Relaxed crystal structures

Cs2AuF (Pnma), relaxed in r2SCAN+rVV10:
{"group": "Pnma", "cell": {"a": 8.136, "b": 5.509, "c": 12.213}, "sites": [["Cs", "4c", 0.0841, 0.25, 0.1913], ["Cs", "4c", 0.1495, 0.25, 0.5542], ["Au", "4c", 0.1862, 0.25, 0.8649], ["F", "4c", 0.4146, 0.25, 0.1142]]}

NaGaO2 (Pnma), relaxed in r2SCAN+rVV10:
{"group": "Pnma", "cell": {"a": 5.244, "b": 3.054, "c": 12.173}, "sites": [["Na", "4c", 0.2767, 0.75, 0.0677], ["Ga", "4c", 0.8014, 0.25, 0.174], ["O", "4c", 0.7271, 0.75, 0.0889], ["O", "4c", 0.1492, 0.25, 0.1921]]}

InF3 (Pnma), relaxed in r2SCAN+rVV10:
{"group": "Pnma", "cell": {"a": 13.029, "b": 3.757, "c": 3.953}, "sites": [["In", "4c", 0.1311, 0.25, 0.4637], ["F", "4c", 0.2721, 0.25, 0.714], ["F", "4c", 0.0623, 0.75, 0.5237], ["F", "4c", 0.0868, 0.25, 0.975]]}

GeOF2 (Pnma), relaxed in r2SCAN+rVV10:
{"group": "Pnma", "cell": {"a": 13.757, "b": 2.917, "c": 4.447}, "sites": [["Ge", "4c", 0.1748, 0.25, 0.108], ["O", "4c", 0.2587, 0.25, 0.4383], ["F", "4c", 0.1135, 0.75, 0.3115], ["F", "4c", 0.0821, 0.25, 0.8512]]}

SnOF2 (Pnma), relaxed in r2SCAN+rVV10:
{"group": "Pnma", "cell": {"a": 13.979, "b": 3.249, "c": 4.675}, "sites": [["Sn", "4c", 0.1684, 0.25, 0.1739], ["O", "4c", 0.2574, 0.25, 0.5149], ["F", "4c", 0.1031, 0.75, 0.3693], ["F", "4c", 0.0761, 0.25, 0.8768]]}

GeOF2 (Pnnm), relaxed in r2SCAN+rVV10:
{"group": "Pnnm", "cell": {"a": 13.218, "b": 4.447, "c": 2.92}, "sites": [["Ge", "4g", 0.1716, 1.0097, 0], ["O", "4g", 0.2595, 0.3382, 0], ["F", "4g", 0.3916, 0.713, 0], ["F", "4g", 0.0746, 0.7543, 0]]}

LiGaO2 (Pnma), relaxed in r2SCAN+rVV10:
{"group": "Pnma", "cell": {"a": 4.955, "b": 2.975, "c": 11.223}, "sites": [["Li", "4c", 0.3207, 0.75, 0.0781], ["Ga", "4c", 0.8279, 0.25, 0.1663], ["O", "4c", 0.7193, 0.75, 0.0798], ["O", "4c", 0.199, 0.25, 0.18]]}

LiGaO2 (Pbam), relaxed in r2SCAN+rVV10:
{"group": "Pbam", "cell": {"a": 5.011, "b": 10.992, "c": 3.082}, "sites": [["Li", "4h", 0.3214, 0.085, 0.5], ["Ga", "4g", 0.8285, 0.1667, 0], ["O", "4h", 0.7166, 0.0892, 0.5], ["O", "4g", 0.1976, 0.1751, 0]]}

CsNaF2 (Pnma), relaxed in r2SCAN+rVV10:
{"group": "Pnma", "cell": {"a": 6.336, "b": 4.137, "c": 11.278}, "sites": [["Cs", "4c", 0.3859, 0.75, 0.1344], ["Na", "4c", 0.9206, 0.25, 0.1093], ["F", "4c", 0.8377, 0.75, 0.0423], ["F", "4c", 0.1491, 0.25, 0.26]]}

SnOF2 (Cmcm), relaxed in r2SCAN+rVV10:
{"group": "Cmcm", "cell": {"a": 4.094, "b": 12.526, "c": 3.919}, "sites": [["Sn", "4c", 0, 0.1028, 0.25], ["O", "4c", 0, 0.9349, 0.25], ["F", "4c", 0, 0.2551, 0.25], ["F", "4c", 0, 0.5938, 0.25]]}

NaAlO2 (Pnma), relaxed in r2SCAN+rVV10:
{"group": "Pnma", "cell": {"a": 5.226, "b": 2.973, "c": 11.838}, "sites": [["Na", "4c", 0.2754, 0.75, 0.0723], ["Al", "4c", 0.799, 0.25, 0.1736], ["O", "4c", 0.7322, 0.75, 0.0922], ["O", "4c", 0.1273, 0.25, 0.2008]]}

LiGaO2 (Pnma), relaxed in r2SCAN+rVV10:
{"group": "Pnma", "cell": {"a": 9.512, "b": 2.886, "c": 4.936}, "sites": [["Li", "4c", 0.8975, 0.25, 0.4164], ["Ga", "4c", 0.1338, 0.25, 1.0747], ["O", "4c", 0.7563, 0.25, 0.096], ["O", "4c", 0.9872, 0.25, 0.772]]}

LiGaO2 (Pnma), relaxed in r2SCAN+rVV10:
{"group": "Pnma", "cell": {"a": 9.715, "b": 2.87, "c": 4.903}, "sites": [["Li", "4c", 0.1092, 0.25, 0.5053], ["Ga", "4c", 0.1345, 0.25, 1.0081], ["O", "4c", 0.7886, 0.25, 0.2222], ["O", "4c", 0.9583, 0.25, 0.7789]]}

NaGaO2 (Pnma), relaxed in r2SCAN+rVV10:
{"group": "Pnma", "cell": {"a": 10.53, "b": 2.884, "c": 5.613}, "sites": [["Na", "4c", 0.8808, 0.25, 0.4286], ["Ga", "4c", 0.1178, 0.25, 0.0464], ["O", "4c", 0.777, 0.25, 0.0553], ["O", "4c", 0.9838, 0.25, 0.7922]]}

NaGaO2 (Pna21), relaxed in r2SCAN+rVV10:
{"group": "Pna2_1", "cell": {"a": 5.472, "b": 7.208, "c": 5.246}, "sites": [["Na", "4a", 0.0643, 0.1225, 0], ["Ga", "4a", 0.0641, 0.626, 0.017], ["O", "4a", 0.0395, 0.5894, 0.365], ["O", "4a", 0.1099, 0.1626, 0.4361]]}
